Relaxed structures from a DFT study of an adatom of O on free-standing monolayer TiS3

They can include metastable forms and reference structures, such as a clean host or a free molecule. Learned potentials proposed many of the starting structures, and made any amorphous part.

A slab (OS144Ti48, charge +2), relaxed in r2SCAN+rVV10:
193
Lattice="20.407 0 0 0 20.027 0 0 0 22" pbc="T T F"
S 3.414 1.517 7.031
S 13.595 1.514 7.035
S 3.408 18.494 7.032
S 6.802 18.516 7.05
S 13.588 18.49 7.029
S 16.993 18.517 7.049
S 0.006 1.485 7.059
S 6.808 1.494 7.052
S 10.201 1.494 7.051
S 17.003 1.483 7.06
S -0.002 3.518 7.069
S 3.411 3.549 7.063
S 6.809 3.527 7.052
S 10.201 3.528 7.052
S 13.601 3.545 7.062
S 17.011 3.516 7.07
S 3.392 6.499 7.091
S 6.799 6.495 7.083
S 10.209 6.494 7.083
S 13.616 6.496 7.094
S 17.01 6.487 7.108
S 20.403 6.488 7.106
S 3.393 8.53 7.1
S 6.801 8.526 7.085
S 10.209 8.526 7.085
S 13.617 8.527 7.1
S 17.012 8.519 7.107
S 20.403 8.52 7.107
S 3.387 11.482 7.099
S 6.795 11.484 7.084
S 10.203 11.483 7.083
S 13.612 11.479 7.099
S 17.009 11.487 7.109
S 20.398 11.488 7.109
S 3.388 13.513 7.091
S 6.796 13.515 7.083
S 10.205 13.515 7.083
S 13.612 13.51 7.089
S 17.008 13.518 7.102
S 20.4 13.519 7.103
S 3.405 16.462 7.062
S 6.803 16.483 7.052
S 10.192 16.482 7.051
S 13.589 16.459 7.058
S 17.001 16.484 7.062
S 20.403 16.487 7.065
S 0.003 18.52 7.052
S 10.195 18.516 7.05
Ti 1.721 2.517 8.544
Ti 5.12 2.516 8.55
Ti 11.89 2.516 8.55
Ti 15.291 2.513 8.548
Ti 1.714 17.493 8.544
Ti 5.113 17.494 8.549
Ti 11.884 17.492 8.549
Ti 15.28 17.487 8.539
Ti 18.701 17.518 8.545
Ti 8.505 2.509 8.551
Ti 18.709 2.484 8.559
Ti 1.697 7.506 8.6
Ti 5.102 7.51 8.583
Ti 8.504 7.509 8.578
Ti 11.907 7.509 8.585
Ti 15.312 7.505 8.602
Ti 18.707 7.5 8.606
Ti 1.692 12.505 8.6
Ti 5.097 12.501 8.583
Ti 8.5 12.5 8.578
Ti 11.903 12.499 8.583
Ti 15.308 12.504 8.6
Ti 18.703 12.51 8.607
Ti 8.498 17.502 8.552
S 1.832 20.022 9.332
S 15.17 20.015 9.33
S 5.118 20.019 9.428
S 8.501 20.02 9.436
S 11.884 20.019 9.427
S 1.7 4.988 9.482
S 5.106 5.001 9.47
S 8.505 5 9.467
S 11.905 5 9.472
S 15.311 4.985 9.484
S 18.708 4.975 9.492
S 1.693 10.004 9.504
S 5.097 10.005 9.491
S 8.502 10.004 9.484
S 11.907 10.004 9.491
S 15.312 10.003 9.505
S 18.706 10.005 9.509
S 1.691 15.026 9.484
S 5.1 15.009 9.471
S 8.499 15.01 9.468
S 11.897 15.007 9.47
S 15.305 15.021 9.481
S 18.702 15.036 9.491
S 18.701 19.995 9.457
S 0 2.46 10.339
S 3.414 2.495 10.322
S 6.807 2.496 10.326
S 10.202 2.495 10.326
S 13.595 2.495 10.322
S 17.01 2.456 10.342
S 6.8 12.508 10.35
S 10.2 12.507 10.35
S 3.41 17.519 10.32
S 6.802 17.517 10.326
S 10.195 17.516 10.325
S 13.588 17.515 10.319
S 17 17.549 10.334
S 20.397 17.553 10.339
S 3.403 7.497 10.36
S 6.805 7.501 10.35
S 10.204 7.501 10.351
S 13.605 7.496 10.362
S 17.013 7.487 10.381
S 20.403 7.487 10.38
S 3.399 12.513 10.359
S 13.601 12.511 10.359
S 17.007 12.523 10.379
S 20.4 12.524 10.379
Ti 0.251 20.024 10.987
Ti 16.748 20.013 10.988
Ti 3.415 4.997 11.244
Ti 6.81 5.003 11.24
Ti 10.202 5.003 11.24
Ti 13.597 4.995 11.248
Ti 3.402 15.014 11.245
Ti 6.802 15.008 11.24
Ti 10.196 15.008 11.239
Ti 13.594 15.013 11.243
Ti 3.486 20.024 11.205
Ti 6.822 20.021 11.215
Ti 10.18 20.02 11.215
Ti 13.514 20.021 11.203
Ti 0.014 4.974 11.256
Ti 16.994 4.97 11.259
Ti -0.002 10.008 11.278
Ti 3.401 10.005 11.265
Ti 6.803 10.005 11.256
Ti 10.202 10.004 11.256
Ti 13.603 10.005 11.266
Ti 17.006 10.008 11.279
Ti 16.999 15.034 11.262
Ti 20.402 15.035 11.265
S 15.327 1.012 12.64
S 1.701 18.998 12.636
S 18.715 19.934 12.638
S 1.668 1.004 12.673
S 5.111 1.013 12.719
S 8.502 1.01 12.718
S 11.892 1.01 12.718
S 18.717 3.872 12.687
S 5.113 3.979 12.737
S 8.506 3.981 12.736
S 11.898 3.978 12.739
S 1.706 6.002 12.74
S 5.106 6.012 12.742
S 8.504 6.014 12.74
S 11.902 6.01 12.744
S 15.3 6.006 12.736
S 1.701 14.005 12.74
S 5.1 14.001 12.743
S 8.499 13.997 12.739
S 11.897 14 12.741
S 15.295 14.009 12.744
S 5.103 16.033 12.736
S 8.499 16.029 12.736
S 11.895 16.032 12.736
S 18.701 16.133 12.704
S 5.117 19.002 12.714
S 8.5 19.001 12.714
S 11.883 19 12.713
S 15.303 19.01 12.659
S 1.718 3.97 12.755
S 15.297 3.974 12.768
S 18.705 5.907 12.812
S 1.703 8.989 12.768
S 5.104 8.99 12.758
S 8.502 8.989 12.753
S 11.9 8.989 12.758
S 15.301 8.992 12.772
S 18.706 8.988 12.772
S 1.706 11.021 12.77
S 5.106 11.022 12.756
S 8.502 11.021 12.752
S 11.899 11.021 12.757
S 15.299 11.024 12.767
S 18.706 11.023 12.776
S 18.701 14.097 12.809
S 1.705 16.037 12.761
S 15.291 16.041 12.753
S 18.769 1.054 14.317
O 17.463 1.095 14.971

A slab (OS144Ti48), relaxed in r2SCAN+rVV10:
193
Lattice="20.407 0 0 0 20.027 0 0 0 22" pbc="T T F"
S 3.408 1.479 7.547
S 13.598 1.478 7.548
S 3.406 3.514 7.549
S 13.603 3.513 7.549
S 0.001 6.484 7.543
S 3.405 6.486 7.544
S 6.804 6.486 7.549
S 10.202 6.485 7.549
S 13.6 6.485 7.545
S 17.005 6.483 7.543
S 0.001 8.518 7.542
S 3.405 8.521 7.545
S 6.804 8.52 7.548
S 10.202 8.52 7.548
S 13.602 8.52 7.544
S 17.005 8.518 7.542
S -0.001 11.495 7.546
S 17.005 11.495 7.546
S -0.001 1.473 7.561
S 6.805 1.477 7.553
S 10.202 1.476 7.553
S 17.008 1.472 7.562
S 6.805 3.512 7.551
S 10.204 3.511 7.551
S 17.011 3.507 7.557
S 20.404 3.507 7.556
S 3.403 11.493 7.55
S 6.802 11.494 7.553
S 10.202 11.493 7.553
S 13.601 11.492 7.551
S 0 13.53 7.553
S 3.404 13.528 7.551
S 6.803 13.528 7.556
S 10.202 13.528 7.555
S 13.601 13.527 7.55
S 17.006 13.529 7.553
S 3.394 16.494 7.571
S 6.799 16.497 7.559
S 10.205 16.496 7.559
S 13.61 16.494 7.571
S 17.01 16.501 7.581
S 20.401 16.501 7.581
S -0.002 18.535 7.586
S 3.397 18.528 7.566
S 6.802 18.531 7.561
S 10.207 18.531 7.561
S 13.611 18.527 7.566
S 17.011 18.535 7.586
Ti 1.709 2.5 9.048
Ti 15.299 2.5 9.048
Ti 1.703 7.503 9.042
Ti 5.103 7.504 9.047
Ti 8.503 7.503 9.05
Ti 11.903 7.503 9.048
Ti 15.303 7.502 9.042
Ti 18.707 7.502 9.043
Ti 1.702 12.508 9.048
Ti 15.303 12.507 9.048
Ti 5.106 2.497 9.052
Ti 8.504 2.496 9.053
Ti 11.901 2.497 9.053
Ti 18.707 2.49 9.068
Ti 5.102 12.51 9.054
Ti 8.502 12.509 9.055
Ti 11.903 12.509 9.054
Ti 18.706 12.508 9.051
Ti 1.7 17.51 9.077
Ti 5.101 17.513 9.063
Ti 8.503 17.512 9.058
Ti 11.905 17.512 9.063
Ti 15.306 17.509 9.077
Ti 18.707 17.519 9.089
S 1.704 5.003 9.941
S 5.104 5 9.943
S 8.503 4.999 9.944
S 11.902 5 9.943
S 15.303 5.003 9.941
S 18.707 4.997 9.945
S 1.702 10.003 9.939
S 5.103 10.006 9.943
S 8.503 10.005 9.945
S 11.902 10.005 9.943
S 15.304 10.002 9.939
S 18.706 10.005 9.938
S 1.725 20.023 9.948
S 8.503 20.017 9.948
S 15.282 20.023 9.949
S 1.699 15.008 9.96
S 5.101 15.011 9.955
S 8.503 15.011 9.952
S 11.905 15.011 9.954
S 15.306 15.007 9.959
S 18.706 15.018 9.963
S 5.104 20.018 9.951
S 11.902 20.018 9.952
S 18.706 20.015 9.989
S 0.018 2.511 10.819
S 3.408 2.499 10.819
S 6.804 2.495 10.82
S 10.202 2.495 10.82
S 13.599 2.499 10.82
S 16.989 2.51 10.819
S 0.003 7.502 10.807
S 3.402 7.503 10.813
S 6.803 7.502 10.816
S 10.203 7.502 10.816
S 13.604 7.503 10.813
S 17.003 7.502 10.807
S 0.005 12.499 10.812
S 3.4 12.507 10.82
S 6.802 12.507 10.822
S 10.203 12.507 10.822
S 13.605 12.506 10.82
S 17 12.499 10.812
S 3.406 17.516 10.837
S 6.804 17.513 10.827
S 10.202 17.513 10.827
S 13.601 17.515 10.837
S 0.006 17.516 10.855
S 17.001 17.515 10.855
Ti 0.069 0.043 11.715
Ti 16.939 0.041 11.715
Ti 0.001 5.008 11.712
Ti 3.403 5.005 11.709
Ti 6.803 5 11.712
Ti 10.203 5 11.712
Ti 13.604 5.004 11.71
Ti 17.005 5.008 11.712
Ti -0.001 10.001 11.707
Ti 3.401 10.004 11.709
Ti 6.802 10.004 11.712
Ti 10.204 10.004 11.712
Ti 13.605 10.003 11.709
Ti 17.006 10 11.707
Ti 3.399 15.005 11.725
Ti 6.802 15.008 11.72
Ti 10.203 15.007 11.719
Ti 13.606 15.004 11.724
Ti 17.009 14.993 11.734
Ti 20.402 14.994 11.734
Ti 3.42 20.018 11.726
Ti 6.808 20.012 11.717
Ti 10.2 20.012 11.717
Ti 13.588 20.017 11.727
S 18.706 13.892 13.136
S 1.759 1.039 13.226
S 5.128 1.011 13.216
S 8.504 1.008 13.213
S 11.88 1.01 13.216
S 15.25 1.037 13.228
S 18.708 1.102 13.181
S 1.698 3.996 13.216
S 5.099 3.985 13.211
S 8.503 3.983 13.213
S 11.907 3.984 13.211
S 15.308 3.995 13.215
S 18.707 3.999 13.223
S 1.705 6.03 13.205
S 5.105 6.019 13.211
S 8.504 6.017 13.211
S 11.902 6.019 13.211
S 15.302 6.029 13.206
S 18.707 6.036 13.201
S 1.698 8.991 13.214
S 5.1 8.986 13.21
S 8.503 8.986 13.212
S 11.905 8.986 13.21
S 15.307 8.99 13.214
S 18.706 8.959 13.184
S 1.7 11.025 13.2
S 5.1 11.02 13.211
S 8.503 11.02 13.213
S 11.905 11.02 13.212
S 15.305 11.024 13.201
S 18.706 10.993 13.237
S 1.699 13.993 13.241
S 5.102 13.99 13.222
S 8.502 13.991 13.22
S 11.902 13.989 13.222
S 15.305 13.992 13.241
S 1.706 16.027 13.216
S 5.105 16.024 13.221
S 8.503 16.025 13.219
S 11.901 16.023 13.221
S 15.298 16.026 13.216
S 1.677 19.03 13.245
S 5.098 19.003 13.229
S 8.503 19 13.223
S 11.908 19.002 13.23
S 15.332 19.029 13.244
S 18.711 19.088 13.154
S 18.704 15.912 13.324
O 18.72 18.394 14.458

A slab (OS144Ti48, net moment 2 μB), relaxed in r2SCAN+rVV10:
193
Lattice="20.407 0 0 0 20.027 0 0 0 22" pbc="T T F"
S 3.417 18.502 6.943
S 13.589 18.503 6.945
S 0.005 1.485 6.957
S 3.409 1.504 6.952
S 6.803 1.487 6.969
S 10.199 1.488 6.969
S 13.593 1.506 6.952
S 16.996 1.485 6.957
S 3.405 3.538 6.974
S 6.804 3.523 6.968
S 10.198 3.523 6.968
S 13.598 3.539 6.972
S 17.005 3.52 6.977
S 20.405 3.519 6.978
S 3.392 6.492 7
S 6.798 6.491 6.993
S 10.205 6.491 6.993
S 13.611 6.493 6.999
S 17.008 6.486 7.009
S 20.401 6.486 7.009
S 3.39 8.525 7.005
S 6.797 8.525 6.993
S 10.205 8.525 6.992
S 13.613 8.526 7.005
S 17.009 8.52 7.014
S 20.401 8.52 7.014
S 3.391 11.483 7.004
S 6.798 11.486 6.992
S 10.205 11.486 6.992
S 13.612 11.484 7.004
S 17.009 11.489 7.012
S 20.401 11.488 7.012
S 3.392 13.516 6.997
S 6.798 13.52 6.991
S 10.205 13.52 6.992
S 13.611 13.517 6.997
S 17.008 13.522 7.006
S 20.402 13.522 7.006
S -0.001 16.488 6.963
S 3.411 16.469 6.963
S 6.808 16.488 6.964
S 10.197 16.489 6.965
S 13.593 16.47 6.965
S 17.004 16.488 6.966
S 0.009 18.523 6.952
S 6.808 18.523 6.965
S 10.198 18.524 6.966
S 16.995 18.523 6.952
Ti 1.718 17.497 8.449
Ti 1.713 2.504 8.46
Ti 5.112 2.507 8.47
Ti 8.502 2.503 8.473
Ti 11.891 2.508 8.469
Ti 15.289 2.506 8.46
Ti 18.704 2.478 8.458
Ti 1.694 7.501 8.51
Ti 5.098 7.506 8.496
Ti 8.501 7.507 8.491
Ti 11.904 7.507 8.496
Ti 15.308 7.502 8.51
Ti 18.705 7.498 8.515
Ti 1.695 12.508 8.508
Ti 5.099 12.504 8.494
Ti 8.502 12.505 8.491
Ti 11.904 12.505 8.495
Ti 15.309 12.509 8.508
Ti 18.705 12.511 8.513
Ti 5.115 17.501 8.464
Ti 8.502 17.509 8.471
Ti 11.89 17.502 8.466
Ti 15.286 17.498 8.452
Ti 18.706 17.525 8.451
S 1.802 20.016 9.261
S 5.117 20.019 9.347
S 11.889 20.02 9.348
S 15.202 20.017 9.26
S 18.703 20.014 9.337
S 1.694 4.987 9.389
S 5.1 5.002 9.38
S 8.501 5.002 9.376
S 11.902 5.003 9.379
S 15.308 4.988 9.388
S 18.704 4.977 9.396
S 1.693 10.005 9.405
S 5.097 10.005 9.394
S 8.501 10.006 9.389
S 11.906 10.006 9.394
S 15.31 10.006 9.405
S 18.705 10.005 9.409
S 1.696 15.021 9.383
S 5.103 15.009 9.376
S 8.502 15.011 9.376
S 11.901 15.01 9.377
S 15.308 15.021 9.384
S 18.705 15.035 9.389
S 8.502 20.02 9.358
S 3.403 2.494 10.238
S 6.802 2.498 10.243
S 10.201 2.498 10.243
S 13.599 2.496 10.237
S -0.001 17.545 10.232
S 3.408 17.516 10.229
S 6.803 17.516 10.24
S 10.201 17.517 10.241
S 13.597 17.517 10.231
S 17.006 17.546 10.236
S 17.014 2.459 10.252
S 20.394 2.458 10.252
S 3.399 7.498 10.269
S 6.801 7.504 10.26
S 10.201 7.504 10.26
S 13.603 7.5 10.268
S 17.008 7.488 10.284
S 20.401 7.487 10.285
S 3.4 12.512 10.266
S 6.802 12.509 10.259
S 10.202 12.509 10.26
S 13.603 12.513 10.267
S 17.009 12.523 10.282
S 20.401 12.523 10.281
Ti 0.189 0 10.939
Ti 16.807 -0.001 10.939
Ti 3.457 0.007 11.116
Ti 6.813 0.002 11.132
Ti 10.191 0.002 11.132
Ti 13.548 0.006 11.12
Ti 6.804 5.001 11.146
Ti 10.2 5.002 11.146
Ti 3.403 15.019 11.145
Ti 6.804 15.014 11.144
Ti 10.201 15.014 11.145
Ti 13.601 15.02 11.147
Ti -0.001 4.972 11.164
Ti 3.404 4.995 11.15
Ti 13.599 4.995 11.15
Ti 17.001 4.973 11.164
Ti 3.4 10.006 11.165
Ti 6.802 10.007 11.157
Ti 10.202 10.007 11.157
Ti 13.603 10.007 11.165
Ti 17.005 10.007 11.175
Ti 20.405 10.007 11.175
Ti 17.006 15.045 11.161
Ti 20.405 15.045 11.159
S 18.717 19.69 12.549
S 1.619 1.005 12.608
S 5.087 1.014 12.647
S 8.501 1.014 12.644
S 11.914 1.014 12.647
S 15.374 1.011 12.589
S 18.704 3.883 12.61
S 5.108 3.977 12.644
S 8.502 3.98 12.644
S 11.895 3.977 12.644
S 15.302 6.005 12.649
S 1.701 14.009 12.642
S 5.101 14.003 12.648
S 8.502 14 12.648
S 11.903 14.003 12.649
S 15.303 14.013 12.646
S 5.103 16.037 12.642
S 8.501 16.035 12.644
S 11.9 16.038 12.644
S 18.706 16.134 12.613
S 1.718 19.002 12.559
S 5.117 19.006 12.626
S 8.503 19.006 12.633
S 11.889 19.006 12.628
S 15.292 19.011 12.571
S 1.712 3.966 12.661
S 15.291 3.971 12.666
S 18.703 5.921 12.711
S 1.698 6.001 12.653
S 5.099 6.011 12.653
S 8.501 6.015 12.651
S 11.902 6.011 12.653
S 1.703 8.988 12.669
S 5.103 8.99 12.661
S 8.502 8.99 12.658
S 11.9 8.99 12.661
S 15.301 8.991 12.672
S 18.705 8.988 12.673
S 1.702 11.023 12.672
S 5.103 11.024 12.661
S 8.501 11.024 12.657
S 11.9 11.024 12.661
S 15.3 11.026 12.669
S 18.705 11.025 12.675
S 18.706 14.094 12.699
S 1.705 16.043 12.662
S 15.298 16.047 12.66
S 18.86 0.81 14.3
O 17.594 0.736 15.057

A slab (OS144Ti48, charge +1, net moment 1 μB), relaxed in r2SCAN+rVV10:
193
Lattice="20.407 0 0 0 20.027 0 0 0 22" pbc="T T F"
S 0.005 1.484 6.987
S 3.412 1.51 6.972
S 6.806 1.49 6.995
S 10.199 1.49 6.993
S 13.592 1.509 6.973
S 16.999 1.484 6.987
S 3.409 3.543 7.001
S 6.806 3.524 6.994
S 10.199 3.525 6.994
S 13.597 3.542 7
S 17.008 3.518 7.005
S 20.404 3.518 7.005
S 3.392 6.495 7.027
S 6.799 6.493 7.02
S 10.206 6.493 7.02
S 13.613 6.495 7.027
S 17.009 6.487 7.038
S 20.402 6.487 7.038
S 3.391 8.527 7.035
S 6.798 8.525 7.021
S 10.207 8.526 7.021
S 13.615 8.527 7.035
S 17.011 8.52 7.043
S 20.402 8.52 7.043
S 3.391 11.482 7.034
S 6.798 11.485 7.021
S 10.206 11.485 7.021
S 13.614 11.483 7.035
S 17.01 11.488 7.043
S 20.401 11.488 7.043
S 3.392 13.514 7.027
S 6.799 13.518 7.02
S 10.207 13.518 7.02
S 13.613 13.515 7.026
S 17.01 13.521 7.037
S 20.402 13.521 7.038
S -0.001 16.489 6.998
S 3.411 16.468 6.998
S 6.807 16.486 6.993
S 10.198 16.486 6.993
S 13.594 16.468 6.998
S 17.005 16.488 7
S 0.007 18.523 6.988
S 3.413 18.5 6.972
S 6.807 18.521 6.992
S 10.199 18.521 6.993
S 13.592 18.5 6.973
S 16.998 18.522 6.987
Ti 1.716 2.51 8.481
Ti 5.114 2.511 8.493
Ti 8.503 2.505 8.496
Ti 11.891 2.511 8.492
Ti 15.288 2.509 8.482
Ti 18.705 2.48 8.49
Ti 1.695 7.502 8.537
Ti 5.1 7.508 8.522
Ti 8.503 7.508 8.517
Ti 11.906 7.508 8.522
Ti 15.31 7.503 8.537
Ti 18.706 7.498 8.543
Ti 1.695 12.506 8.537
Ti 5.1 12.502 8.521
Ti 8.503 12.503 8.517
Ti 11.906 12.503 8.521
Ti 15.31 12.507 8.537
Ti 18.706 12.51 8.543
Ti 1.717 17.496 8.481
Ti 5.115 17.499 8.491
Ti 8.503 17.506 8.495
Ti 11.891 17.499 8.492
Ti 15.287 17.496 8.481
Ti 18.704 17.521 8.485
S 1.811 20.022 9.285
S 15.2 20.018 9.285
S 1.696 4.986 9.415
S 5.103 5.001 9.407
S 8.503 5.001 9.404
S 11.903 5.001 9.407
S 15.309 4.986 9.415
S 18.705 4.971 9.424
S 1.693 10.004 9.435
S 5.098 10.005 9.423
S 8.503 10.005 9.417
S 11.907 10.005 9.423
S 15.312 10.004 9.435
S 18.706 10.004 9.44
S 1.696 15.023 9.414
S 5.103 15.01 9.406
S 8.502 15.011 9.403
S 11.902 15.01 9.406
S 15.308 15.022 9.415
S 18.706 15.036 9.422
S 5.116 20.019 9.372
S 8.502 20.02 9.38
S 11.889 20.02 9.371
S 18.703 20.008 9.382
S 3.408 2.492 10.262
S 6.804 2.495 10.268
S 10.201 2.495 10.268
S 13.597 2.493 10.261
S 17.006 2.458 10.273
S 20.404 2.457 10.272
S 3.401 7.497 10.297
S 6.803 7.502 10.288
S 10.203 7.502 10.288
S 13.604 7.498 10.297
S 17.011 7.485 10.314
S 20.401 7.484 10.314
S 3.401 12.512 10.296
S 6.802 12.509 10.288
S 10.202 12.509 10.288
S 13.604 12.513 10.296
S 17.01 12.524 10.313
S 20.402 12.523 10.313
S 0 17.547 10.266
S 3.41 17.518 10.259
S 6.805 17.518 10.267
S 10.201 17.518 10.267
S 13.596 17.518 10.26
S 17.004 17.547 10.27
Ti 0.201 20.021 10.958
Ti 16.799 20.024 10.972
Ti 3.463 0.001 11.144
Ti 13.544 20.024 11.145
Ti 0 4.968 11.193
Ti 3.406 4.996 11.178
Ti 6.806 5.003 11.175
Ti 10.201 5.003 11.175
Ti 13.6 4.995 11.179
Ti 17.002 4.968 11.194
Ti -0.002 10.005 11.208
Ti 3.401 10.005 11.196
Ti 6.803 10.006 11.188
Ti 10.203 10.006 11.188
Ti 13.604 10.006 11.197
Ti 17.006 10.005 11.208
Ti -0.001 15.042 11.193
Ti 3.405 15.015 11.177
Ti 6.805 15.01 11.174
Ti 10.201 15.01 11.174
Ti 13.6 15.016 11.178
Ti 17.005 15.043 11.194
Ti 6.817 20.024 11.156
Ti 10.19 20.023 11.155
S 18.712 19.855 12.549
S 1.648 1.006 12.617
S 15.34 1.016 12.598
S 18.707 3.867 12.63
S 18.705 16.138 12.64
S 1.709 19 12.587
S 5.116 19.003 12.65
S 15.301 19.013 12.607
S 5.097 1.013 12.661
S 8.502 1.012 12.66
S 11.905 1.012 12.659
S 1.714 3.967 12.69
S 5.109 3.978 12.671
S 8.503 3.981 12.671
S 11.897 3.977 12.671
S 15.294 3.973 12.7
S 18.704 5.904 12.744
S 1.699 6 12.677
S 5.101 6.011 12.679
S 8.503 6.015 12.677
S 11.904 6.01 12.679
S 15.303 6.006 12.671
S 1.704 8.987 12.7
S 5.105 8.989 12.69
S 8.503 8.989 12.687
S 11.9 8.989 12.69
S 15.301 8.991 12.703
S 18.706 8.984 12.702
S 1.704 11.021 12.701
S 5.104 11.022 12.69
S 8.502 11.023 12.686
S 11.9 11.022 12.691
S 15.301 11.025 12.698
S 18.706 11.021 12.707
S 1.702 14.007 12.673
S 5.102 14.001 12.677
S 8.503 13.998 12.676
S 11.903 14.001 12.677
S 15.304 14.012 12.678
S 18.706 14.099 12.735
S 1.709 16.04 12.693
S 5.106 16.034 12.672
S 8.502 16.031 12.672
S 11.898 16.034 12.673
S 15.294 16.046 12.688
S 8.503 19.003 12.654
S 11.89 19.002 12.65
S 18.817 0.726 14.447
O 17.467 0.824 15.028

A slab (OS144Ti48, charge +1, net moment 1 μB), relaxed in r2SCAN+rVV10:
193
Lattice="20.407 0 0 0 20.027 0 0 0 22" pbc="T T F"
S 6.818 1.518 7.632
S 10.223 1.496 7.632
S 13.631 1.485 7.642
S 10.216 3.531 7.636
S 13.626 3.519 7.649
S 0.014 16.492 7.646
S 10.186 16.476 7.639
S 13.584 16.471 7.628
S 16.983 16.456 7.623
S 10.182 18.51 7.631
S 13.58 18.505 7.625
S 16.973 18.491 7.611
S 0.026 1.461 7.715
S 3.409 1.482 7.704
S 17.042 1.473 7.683
S 0.01 3.494 7.738
S 3.379 3.514 7.694
S 17.038 3.505 7.691
S 6.804 3.551 7.656
S 0.003 6.473 7.695
S 3.396 6.482 7.698
S 6.793 6.5 7.676
S 10.196 6.491 7.672
S 13.604 6.48 7.674
S 17.01 6.469 7.687
S -0.001 8.506 7.697
S 3.389 8.515 7.691
S 6.793 8.533 7.686
S 10.203 8.523 7.671
S 13.613 8.513 7.674
S 17.015 8.502 7.684
S 0.005 11.484 7.68
S 3.396 11.492 7.692
S 6.786 11.493 7.681
S 10.188 11.479 7.671
S 13.595 11.47 7.664
S 17.005 11.464 7.674
S -0.002 13.517 7.687
S 3.393 13.525 7.684
S 6.792 13.525 7.682
S 10.196 13.512 7.667
S 13.602 13.503 7.663
S 17.006 13.497 7.665
S 3.389 16.506 7.711
S 6.776 16.486 7.67
S 3.38 18.54 7.693
S 6.775 18.519 7.663
S 20.395 18.525 7.674
Ti 8.527 2.521 9.135
Ti 11.918 2.504 9.136
Ti 8.504 17.498 9.144
Ti 11.892 17.493 9.13
Ti 15.279 17.481 9.126
Ti 18.666 17.469 9.116
Ti 1.708 2.474 9.224
Ti 5.128 2.533 9.157
Ti 15.311 2.492 9.157
Ti 18.717 2.472 9.21
Ti 1.697 7.496 9.199
Ti 5.098 7.509 9.187
Ti 8.501 7.511 9.173
Ti 11.904 7.502 9.168
Ti 15.307 7.491 9.177
Ti 18.707 7.488 9.191
Ti 1.696 12.507 9.188
Ti 5.093 12.513 9.187
Ti 8.496 12.503 9.173
Ti 11.898 12.493 9.163
Ti 15.299 12.486 9.163
Ti 18.702 12.492 9.174
Ti 1.679 17.522 9.192
Ti 5.095 17.515 9.184
S 5.199 0.019 9.991
S 11.895 15 10.046
S 15.293 14.994 10.044
S 8.535 20.02 10.002
S 11.902 20.013 10.005
S 15.281 20.004 10.011
S 18.641 19.969 10.013
S 1.696 4.971 10.11
S 5.098 5.004 10.081
S 8.505 5.004 10.058
S 11.907 4.995 10.053
S 15.311 4.986 10.069
S 18.715 4.97 10.099
S 1.697 10.002 10.086
S 5.093 10.011 10.083
S 8.496 10.006 10.074
S 11.9 9.998 10.067
S 15.304 9.991 10.07
S 18.706 9.995 10.079
S 1.7 15.031 10.085
S 5.088 15.032 10.085
S 8.495 15.008 10.06
S 18.695 14.993 10.052
S 1.712 20.014 10.161
S 6.834 2.504 10.918
S 10.216 2.494 10.908
S 13.604 2.486 10.918
S 6.802 7.502 10.949
S 10.203 7.499 10.939
S 13.601 7.492 10.941
S 6.798 12.515 10.949
S 10.2 12.505 10.937
S 13.599 12.498 10.932
S 16.997 12.497 10.937
S 6.814 17.519 10.932
S 10.203 17.51 10.91
S 13.59 17.504 10.901
S 16.973 17.491 10.899
S 20.335 17.478 10.897
S 0.018 2.423 11.023
S 3.44 2.499 10.961
S 16.998 2.471 10.953
S 3.399 7.501 10.962
S 17.003 7.486 10.954
S 20.401 7.491 10.965
S 3.394 12.523 10.959
S 20.402 12.511 10.951
S 3.381 17.572 10.993
Ti 3.63 0.041 11.685
Ti 20.24 19.906 11.744
Ti 6.809 5.002 11.838
Ti 10.206 4.997 11.824
Ti 13.599 4.993 11.828
Ti 6.799 10.008 11.847
Ti 10.201 10.002 11.839
Ti 13.601 9.997 11.837
Ti 17.001 9.996 11.843
Ti 6.804 15.012 11.84
Ti 10.205 15.003 11.821
Ti 13.599 15 11.815
Ti 16.993 14.998 11.819
Ti 20.393 15.011 11.842
Ti 6.918 19.989 11.78
Ti 10.237 20.006 11.785
Ti 13.582 20.02 11.785
Ti 16.921 20.023 11.792
Ti 3.401 5.008 11.871
Ti 16.997 4.989 11.852
Ti 20.398 4.995 11.88
Ti 3.396 10.013 11.856
Ti 20.402 10.006 11.854
Ti 3.394 15.03 11.865
O 0.9 18.868 13.139
S 5.337 1.003 13.279
S 8.613 1.001 13.286
S 11.957 1 13.3
S 15.347 0.989 13.338
S 8.493 3.978 13.331
S 11.887 3.972 13.324
S 15.276 3.968 13.334
S 1.711 6.048 13.338
S 8.524 6.012 13.33
S 11.912 6.006 13.328
S 15.304 6.001 13.343
S 5.097 8.994 13.348
S 8.498 8.989 13.342
S 11.897 8.983 13.337
S 15.296 8.98 13.339
S 18.696 8.979 13.34
S 1.696 11.049 13.332
S 8.507 11.022 13.341
S 11.905 11.017 13.336
S 15.301 11.013 13.339
S 5.097 14.004 13.344
S 8.499 13.996 13.332
S 11.894 13.991 13.32
S 15.286 13.987 13.317
S 18.68 13.982 13.318
S 8.519 16.029 13.325
S 11.913 16.024 13.316
S 15.308 16.02 13.317
S 18.705 16.016 13.339
S 1.678 16.091 13.311
S 5.026 19.026 13.322
S 8.486 18.996 13.327
S 11.855 18.994 13.295
S 15.18 18.989 13.283
S 18.445 18.957 13.297
S 18.841 0.924 13.355
S 1.671 4.011 13.397
S 5.09 3.984 13.357
S 18.67 3.961 13.355
S 5.129 6.018 13.351
S 18.705 5.995 13.374
S 1.693 9.015 13.375
S 5.103 11.027 13.351
S 18.7 11.012 13.354
S 1.692 14.055 13.38
S 5.117 16.038 13.355
S 2.368 1.158 13.719
S 1.556 19.526 14.389
